Relaxed structures: amorphous Bi17Te83 oxide

A learned potential made each cell by melting and quenching, and DFT then relaxed it at 0 K.

A cell of the glass, with its volume free (Bi6O65Te28), relaxed in r2SCAN+rVV10:
99
Lattice="11.8814 0 0 0 11.8814 0 0 0 11.8814" pbc="T T T"
O 2.338 4.919 0.506
O 8.171 6.793 0.637
Bi 10.704 0.606 0.816
O 1.016 0.516 0.946
O 0.218 6.477 1.035
Bi 5.036 0.92 1.242
O 2.604 7.889 1.294
Te 6.547 7.925 1.258
Te 4.381 4.45 1.487
Te 1.851 10.789 1.504
O 6.515 11.154 1.491
Bi 7.785 4.736 1.708
O 3.348 2.771 1.78
O 6.136 6.162 1.923
O 3.466 11.545 2.031
Te 1.428 2.922 2.265
O 5.894 3.538 2.268
O 10.533 2.33 2.418
O 4.894 8.477 2.395
O 10.258 7.68 2.627
O 7.617 8.582 2.646
O 8.482 0.593 2.755
Te 11.734 6.384 2.89
Te 3.377 7.499 3.044
O 11.206 11.642 3.148
Te 7.018 11.282 3.339
O 1.61 4.457 3.386
O 5.711 0.756 3.473
O 1.171 7.576 3.465
O 8.626 5.632 3.572
O 1.635 1.843 3.759
Te 9.695 1.584 3.917
O 8.34 3.026 3.876
O 9.552 9.737 4.04
Te 8.973 7.809 4.068
O 3.1 9.059 4.221
Te 11.321 10.273 4.427
Te 4.273 2.272 4.748
O 10.645 7.255 5.105
Te 8.61 4.374 5.233
O 4.748 7.35 5.239
O 10.424 4.068 5.312
O 8.002 0.251 5.429
O 5.893 2.952 5.473
Bi 1.042 3.616 5.533
O 4.111 0.787 5.893
O 3.239 3.449 5.887
O 0.891 5.777 5.94
O 10.771 11.334 5.872
Te 3.447 8.616 6.094
Te 5.579 5.934 6.375
O 2.585 10.437 6.515
O 7.249 6.798 6.557
O 4.951 9.685 6.573
O 8.335 2.84 6.695
O 8.568 9.63 6.66
Te 11.281 6.476 6.856
Te 8.956 11.432 6.882
O 0.003 8.362 7.065
Te 6.602 2.533 7.334
Te 3.951 11.379 7.426
O 1.299 3.342 7.835
O 6.147 4.286 7.86
O 4.885 6.783 7.894
Bi 7.159 8.478 8.038
O 2.364 0.596 8.117
O 7.159 11.454 8.179
Te 2.988 3.055 8.619
O 0.54 6.459 8.587
O 0.436 10.512 8.614
O 9.109 7.897 8.772
Te 0.966 8.332 8.758
O 11.722 1.309 9.175
O 3.195 4.791 9.237
O 3.476 10.055 9.206
O 7.428 2.268 9.282
O 9.984 3.427 9.353
Te 1.261 0.008 9.599
Te 0.078 3.098 9.961
Bi 5.159 5.547 9.981
Te 10.158 9.94 9.988
Te 6.933 11.739 10.038
O 7.048 7.162 10.104
O 11.489 8.437 10.082
O 2.057 2.393 10.193
O 6.238 9.963 10.174
Te 8.658 2.881 10.569
Te 8.872 7.004 10.585
O 8.706 11.513 10.619
Te 4.242 9.892 10.923
O 7.927 4.515 11.001
O 3.914 6.851 11.18
O 9.172 8.852 11.249
O 11.262 10.861 11.216
O 4.443 11.741 11.185
O 11.296 2.444 11.612
O 4.999 3.992 11.681
O 2.281 10.162 11.655
Te 2.012 6.639 11.774

A cell of the glass, with its volume free (Bi6O67Te29), relaxed in r2SCAN+rVV10:
102
Lattice="11.8719 0 0 0 11.8719 0 0 0 11.8719" pbc="T T T"
O 3.034 0.59 0.438
O 9.296 10.255 0.472
O 7.145 8.635 0.673
Te 1.426 10.11 0.937
O 0.371 11.615 0.875
O 8.645 0.99 1.039
Te 4.747 1.144 1.035
O 10.611 6.1 1.281
O 2.152 7.733 1.344
Te 7.861 11.171 1.26
Te 2.979 6.118 1.463
O 7.86 6.136 1.515
O 11.721 9.136 1.524
Bi 10.862 1.129 1.819
Te 9.332 4.91 1.823
O 6.731 3.494 1.859
O 4.876 11.368 2.038
O 4.216 2.296 2.418
O 11.493 3.4 2.441
O 1.592 5.317 2.579
O 9.369 8.289 2.55
O 4.818 8.712 2.595
O 2.265 10.551 2.632
Bi 7.136 7.769 2.823
Te 11.138 7.934 2.913
O 9.616 11.446 3.086
Te 1.238 3.503 3.313
Te 5.87 3.221 3.44
Te 4.009 10.17 3.444
O 5.873 6.021 3.475
O 6.624 1.432 3.636
O 0.625 1.381 3.832
O 9.38 5.598 3.84
O 11.19 9.289 4.327
O 2.765 8.748 4.423
O 7.428 3.832 4.739
Te 4.618 6.5 4.816
Te 9.947 10.888 4.831
O 0.317 4.191 4.909
O 3.239 0.573 5.04
O 8.495 9.696 5.002
Te 9.218 4.135 5.062
Te 6.636 0.266 5.221
O 1.384 6.538 5.244
Te 1.434 0.366 5.257
O 5.816 7.77 5.549
O 8.463 0.497 5.621
Te 1.752 8.26 5.933
O 4.962 5.075 6.007
O 5.979 1.693 6.286
O 1.105 1.695 6.559
Te 1.001 4.932 6.569
O 8.94 5.198 6.578
Te 8.815 8.241 6.584
O 3.256 7.607 6.823
O 11.515 6.262 7.001
O 10.065 9.61 7.132
O 5.626 11.157 7.17
O 11.511 3.884 7.527
O 7.414 9.024 7.506
Bi 10.999 1.582 7.647
Te 6.001 4.634 7.733
Bi 5.283 8.378 7.662
O 0.029 11.331 7.794
Te 4.915 0.898 7.901
O 9.428 7.33 8.217
Te 10.196 5.586 8.31
O 5.786 6.394 8.349
O 4.377 3.919 8.359
O 1.036 8.464 8.653
Te 10.781 10.282 8.872
Te 2.557 10.277 8.994
O 9.53 11.695 9.016
O 6.325 1.235 9.061
O 2.36 6.057 9.126
O 9.771 2.887 9.359
Bi 7.304 10.806 9.381
O 4.072 11.412 9.435
O 0.178 1.705 9.499
O 2.107 3.518 9.633
O 6.876 4.308 9.717
O 11.47 6.266 9.75
O 5.983 8.978 9.929
O 8.759 9.253 10.026
Te 1.2 7.239 10.071
O 3.315 8.818 10.069
Te 3.498 4.674 10.15
O 1.398 10.842 10.298
Te 11.475 3.186 10.557
O 7.9 6.804 10.605
Te 2.405 1.688 10.682
Bi 8.267 2.317 10.779
O 3.882 2.807 11.284
Te 6.919 5.402 11.335
Te 4.854 8.909 11.416
O 6.908 11.4 11.483
O 4.704 7.089 11.647
O 8.525 4.35 11.672
O 2.269 5.324 11.743
Te 8.876 8.34 11.654
O 10.318 2.315 11.78
O 1.045 2.398 11.818

A cell of the glass, with its volume free (Bi6O67Te29), relaxed in r2SCAN+rVV10:
102
Lattice="11.7577 0 0 0 11.7577 0 0 0 11.7577" pbc="T T T"
O 0.017 10.764 0.123
O 5.67 2.453 0.228
Te 7.456 2.903 0.243
O 1.689 6.583 0.674
O 8.197 8.736 0.749
O 4.862 10.126 0.89
O 1.034 2.24 1.017
O 2.747 0.115 1.435
O 2.155 9.434 1.519
Te 2.733 2.093 1.611
O 9.684 5.399 1.56
O 9.881 11.721 1.789
O 11.074 8.95 1.958
Te 0.55 10.408 1.967
Te 7.38 9.794 2.13
O 2.835 4.729 2.34
O 9.629 2.654 2.366
Te 10.938 4.205 2.377
Te 3.792 10.501 2.366
Te 6.789 6.292 2.524
Te 2.116 6.466 2.542
O 4.922 0.488 2.744
O 6.135 8.461 2.676
O 7.624 1.004 2.867
O 0.342 6.065 2.985
O 6.847 4.463 3.138
O 4.933 6.223 3.105
Te 9.495 1.082 3.443
O 2.658 2.065 3.531
O 8.495 9.22 3.528
O 11.739 1.157 3.563
Te 4.419 4.506 3.923
Bi 10.521 8.31 4.022
O 0.982 8.989 4.006
O 10.224 4.613 4.114
Te 6.088 0.843 4.192
O 7.598 6.758 4.175
O 2.208 11.336 4.309
O 6.482 10.777 4.366
O 0.771 3.499 4.527
O 10.473 10.396 4.722
Te 1.295 1.56 4.806
O 3.053 5.426 4.893
O 8.564 2.427 5.308
Bi 7.776 4.765 5.335
Bi 6.802 8.707 5.322
O 5.51 4.869 5.541
Te 11.681 4.881 5.545
Te 1.837 9.845 5.477
O 4.656 0.539 5.771
O 9.894 6.168 6.072
O 10.487 0.857 6.277
O 8.823 8.684 6.273
O 3.534 3.028 6.374
O 0.742 11.195 6.371
O 0.018 8.796 6.45
Te 10.666 10.617 6.571
O 4.488 7.729 6.689
O 10.877 3.677 6.788
O 7.829 0.458 6.983
Te 9.104 1.966 7.04
Bi 3.715 5.214 7.019
O 7.461 6.468 7.115
Te 4.537 1.692 7.246
O 1.423 4.731 7.326
O 7.384 3.588 7.448
O 6.394 9.837 7.365
Te 9.158 7.189 7.47
O 3.056 0.561 7.797
O 2.002 9.512 8.174
Te 4.438 8.645 8.297
Te 0.77 8.152 8.409
Te 7.391 10.947 8.498
O 0.836 2.132 8.673
Te 0.387 3.902 8.721
O 6.001 0.332 8.998
Te 7.215 4.658 9.004
O 11.074 9.199 9.045
O 4.422 3.964 9.059
O 9.08 5.155 9.072
O 3.184 7.288 9.073
O 5.825 7.607 9.198
Te 2.2 0.289 9.504
O 8.442 8.117 9.925
O 7.465 3.044 10.043
O 1.799 4.501 10.029
O 3.467 10.791 10.163
O 3.224 1.604 10.412
O 1.072 7.888 10.422
O 6.465 9.978 10.388
Te 3.519 3.989 10.675
Te 6.81 8.148 10.839
O 9.429 10.883 10.787
Bi 5.161 0.054 11.089
Te 2.845 7.508 11.094
Bi 10.368 8.967 11.148
Te 9.634 5.417 11.199
O 3.909 5.861 11.151
O 10.042 3.623 11.293
O 7.752 5.49 11.353
Te 10.106 0.595 11.734
O 8.19 1.126 11.693

A cell of the glass, with its volume free (Bi6O67Te29), relaxed in r2SCAN+rVV10:
102
Lattice="11.8177 0 0 0 11.8177 0 0 0 11.8177" pbc="T T T"
O 1.367 9.107 0.052
O 10.567 3.903 0.169
Te 7.56 7.479 0.249
O 6.122 10.255 0.292
O 0.238 11.687 0.277
O 4.016 8.017 0.434
Te 11.105 2.083 0.538
O 1.134 2.596 0.571
Te 7.432 3.659 0.704
Te 4.762 11.62 0.793
O 6.448 5.164 1.131
Bi 10.696 5.677 1.285
Te 2.734 4.921 1.378
O 11.144 9.149 1.418
Te 0.87 10.429 1.443
O 6.347 2.538 1.758
O 8.835 7.944 1.961
Te 9.481 9.746 2.149
O 1.135 5.359 2.233
O 4.324 10.311 2.2
Te 3.961 8.303 2.253
O 3.37 3.589 2.544
O 8.718 4.11 2.542
O 3.821 6.109 2.468
O 5.815 7.986 2.498
O 11.105 11.329 2.789
O 1.821 0.884 2.904
O 11.195 2.951 2.895
O 8.884 1.343 3.16
Te 6.832 0.999 3.337
Bi 5.422 4.315 3.338
O 4.729 1.057 3.683
Te 9.522 3.012 3.853
Te 1.198 2.235 4.03
O 9.864 9.428 3.978
Te 6.86 8.133 4.199
Te 3.4 11.725 4.339
O 6.827 2.525 4.423
O 6.382 6.292 4.515
O 0.863 7.721 4.631
Te 10.817 11.228 4.688
Te 10.517 6.732 4.772
O 7.191 11.47 4.772
O 11.661 1.29 4.945
Bi 1.952 5.641 4.868
O 5.379 8.996 4.912
O 11.653 5.244 5.045
O 0.583 10.363 5.149
O 9.087 5.49 5.213
O 2.594 1.389 5.319
O 4.393 4.442 5.329
O 2.936 9.226 5.804
O 4.469 11.375 5.985
O 7.794 7.601 6.074
Te 1.208 8.594 6.297
Te 7.44 5.718 6.353
O 10.632 7.674 6.419
O 8.953 10.302 6.489
O 2.101 4.009 6.624
Te 7.744 11.7 6.613
Te 3.863 3.29 6.732
O 2.03 6.803 6.717
Te 4.699 9.643 6.847
O 6.478 10.599 7.473
O 6.056 6.629 7.615
Bi 9.14 8.469 7.846
Te 2.07 11.656 7.834
O 8.722 5.928 7.928
O 11.602 4.968 8.019
O 0.147 0.567 8.054
O 4.203 4.419 8.202
O 9.366 3.253 8.258
O 3.716 10.483 8.349
O 10.853 9.768 8.453
O 2.844 1.395 8.555
Bi 1.939 5.463 8.602
O 9.374 0.415 8.72
O 7.091 1.7 8.784
Te 10.091 5.09 9.052
O 10.502 7.138 9.229
Te 5.614 6.105 9.372
O 3.995 6.995 9.432
O 1.452 10.765 9.434
Te 11.164 11.364 9.439
O 1.349 7.79 9.548
Te 8.84 2.024 9.605
Te 5.341 2.07 9.791
O 1.801 3.701 9.991
O 6.774 7.478 10.134
O 11.034 1.84 10.445
Bi 3.06 9.114 10.432
Te 1.991 1.974 10.582
Te 11.603 8.064 10.564
O 5.712 0.443 10.714
Te 7.371 10.676 10.68
O 6.284 3.319 10.855
O 3.788 2.235 11.213
O 8.458 9.117 11.384
O 8.45 0.084 11.491
O 0.076 6.436 11.493
O 3.282 11.12 11.639
O 8.916 6.243 11.68

A cell of the glass, with its volume free (Bi6O67Te29), relaxed in r2SCAN+rVV10:
102
Lattice="11.8384 0 0 0 11.8384 0 0 0 11.8384" pbc="T T T"
O 7.727 9.764 0.053
O 10.657 9.851 0.537
Te 1.648 4.412 0.713
Te 11.395 8.09 0.695
Te 6.516 1.773 0.876
O 0.043 3.58 1.08
O 5.788 6.104 1.072
Te 4.465 7.508 1.12
O 3.155 9.485 1.229
O 4.704 2.172 1.408
O 7.737 4.525 1.425
Bi 8.965 11.052 1.5
O 1.36 11.598 1.49
O 6.656 0.051 1.632
O 9.643 2.476 1.875
O 10.343 7.319 1.996
O 2.21 2.566 2.066
Te 9.771 4.328 2.194
Te 7.805 7.802 2.299
O 5.916 8.447 2.326
O 1.726 5.499 2.38
Bi 0.029 1.607 2.493
O 3.77 11.818 2.466
Te 2.508 10.379 2.726
Te 3.672 1.87 3.008
O 8.385 9.459 2.966
O 10.625 11.444 3.143
O 11.246 4.118 3.546
O 6.446 2.752 3.842
O 8.747 4.217 3.856
Te 0.634 5.986 3.898
O 7.77 6.886 3.92
Te 6.863 4.606 4.007
O 3.938 9.725 4.044
Te 5.74 10.419 4.012
O 1.872 1.008 4.12
O 8.198 0.368 4.337
O 2.098 7.231 4.413
O 10.744 1.663 4.634
O 5.25 0.184 4.924
Te 9.984 11.785 4.913
O 4.067 5.163 5.04
Te 3.945 7.076 4.966
O 1.13 4.699 5.194
Bi 6.834 1.494 5.62
O 6.128 9.362 5.563
O 0.768 11.074 5.719
O 3.364 2.589 5.778
Bi 11.08 3.605 5.755
O 11.24 8.617 5.793
O 7.135 4.465 5.902
Te 2.233 0.755 5.986
O 10.505 5.924 5.995
Te 9.582 7.435 6.487
O 0.852 1.895 6.682
Te 3.123 4.213 6.714
O 9.193 1.173 6.819
O 3.697 7.338 6.753
Te 0.578 9.608 6.935
O 7.141 11.275 7.204
O 4.884 4.179 7.431
Te 6.26 5.735 7.411
O 8.273 6.314 7.64
Te 6.181 9.677 7.568
O 4.37 10.18 7.563
O 10.938 10.317 7.911
O 0.124 3.986 8.022
O 1.921 11.375 8.147
O 10.464 7.583 8.235
O 2.755 2.932 8.424
Te 8.583 0.526 8.474
O 7.313 1.921 8.485
O 4.405 0.792 8.588
Bi 8.962 4.099 8.551
Te 0.995 2.452 8.803
O 6.867 4.583 8.777
O 2.602 5.715 9.023
O 5.349 6.588 9.148
Te 3.468 11.17 9.176
O 9.962 1.879 9.271
Bi 5.394 2.592 9.485
Te 3.587 7.185 9.514
Te 10.478 9.018 9.568
O 6.283 10.274 9.609
Te 0.225 5.509 9.744
O 0.458 8.945 9.81
O 10.302 4.898 10.079
O 0.987 3.792 10.346
O 8.255 3.484 10.63
O 2.345 0.586 10.691
O 10.378 7.535 10.992
O 5.88 1.102 11.056
Te 9.799 2.329 11.203
O 5.686 3.882 11.425
O 3.495 6.669 11.376
O 8.666 0.881 11.464
O 5.301 8.44 11.485
Te 5.998 10.297 11.483
Te 0.957 11.394 11.477
Te 6.989 5.171 11.633
O 11.54 0.916 11.744
O 0.623 5.878 11.68

A cell of the glass, with its volume free (Bi6O67Te29), relaxed in r2SCAN+rVV10:
102
Lattice="11.8072 0 0 0 11.8072 0 0 0 11.8072" pbc="T T T"
Te 3.503 9.644 0.102
O 1.272 3.444 0.496
O 11.112 0.558 0.839
Te 11.696 10.531 0.814
Bi 2.725 1.448 0.857
Te 2.222 5.006 0.9
Bi 8.043 5.978 0.966
O 5.799 5.835 1.071
O 3.752 7.658 1.128
O 6.643 11.195 1.066
O 7.306 8.04 1.249
O 9.619 2.793 1.43
Te 9.188 0.888 1.741
O 9.674 7.515 1.764
O 4.844 1.409 1.858
O 10.543 5.194 1.875
O 4.067 10.248 1.855
O 1.438 11.077 1.887
O 3.282 3.575 2.107
Te 5.218 7.223 2.221
Te 8.7 9.112 2.165
Te 11.576 6.761 2.347
O 10.819 9.856 2.327
O 1.325 5.45 2.534
O 7.398 1.411 2.707
Te 5.842 0.193 2.801
Te 10.79 3.341 2.925
O 7.518 5.809 3.063
Te 4.763 3.966 3.224
O 4.268 5.827 3.279
Te 2.484 9.86 3.275
O 10.078 1.53 3.496
O 8.518 8.484 3.987
O 3.074 11.471 4.111
O 9.577 4.004 4.186
O 11.197 6.562 4.17
O 5.578 1.391 4.519
O 4.057 8.857 4.451
O 0.991 10.188 4.661
O 3.852 3.638 4.829
Te 8.149 5.88 4.821
Bi 8.099 2.257 4.909
O 1.747 7.733 5.083
O 6.978 4.455 5.226
O 8.343 11.765 5.264
Te 1.224 0.124 5.371
Te 2.109 4.766 5.467
O 6.773 7.126 5.46
Te 7.044 9.057 5.456
O 0.972 3.302 5.645
Te 0.089 7.549 5.945
O 11.116 11.487 5.982
Te 3.461 8.583 6.241
Te 5.319 0.544 6.252
O 0.574 5.814 6.539
O 3.73 6.729 6.558
O 9.599 1.947 6.652
Te 9.459 0.039 6.768
O 5.406 8.934 6.822
O 8.231 9.27 6.824
O 3.996 1.608 6.942
O 6.677 1.701 6.893
O 1.955 11.363 6.985
Bi 5.467 3.832 7.106
O 2.824 4.46 7.252
Bi 11.234 3.762 7.465
O 9.957 6.676 7.723
O 1.06 8.231 7.674
O 7.522 4.184 7.876
Te 0.42 9.874 8.418
O 0.291 2.022 8.49
Te 3.135 6.049 8.491
O 4.957 5.534 8.699
O 4.793 10.887 8.677
O 3.865 8.187 8.955
Te 5.465 9.149 9.034
O 5.413 2.895 9.146
Te 8.799 6.468 9.105
Bi 3.019 0.362 9.164
O 0.33 4.893 9.204
O 9.72 3.802 9.283
Te 7.933 3.093 9.357
O 1.884 10.271 9.492
O 10.787 11.762 9.703
O 11.196 8.99 9.796
Te 9.363 9.899 9.906
O 3 4.581 9.989
O 8.427 8.181 9.954
O 7.407 10.87 10.139
Te 11.503 1.579 10.253
Te 4.726 3.963 10.558
O 10.05 6.301 10.62
O 7.415 4.221 10.736
O 1.37 0.927 10.787
Te 11.291 4.823 10.859
O 3.904 2.323 11.107
O 5.166 9.338 11.082
Te 6.638 0.342 11.245
O 3.647 11.527 11.341
O 8.271 1.252 11.699
O 0.733 6.043 11.72
O 9.578 10.024 11.759
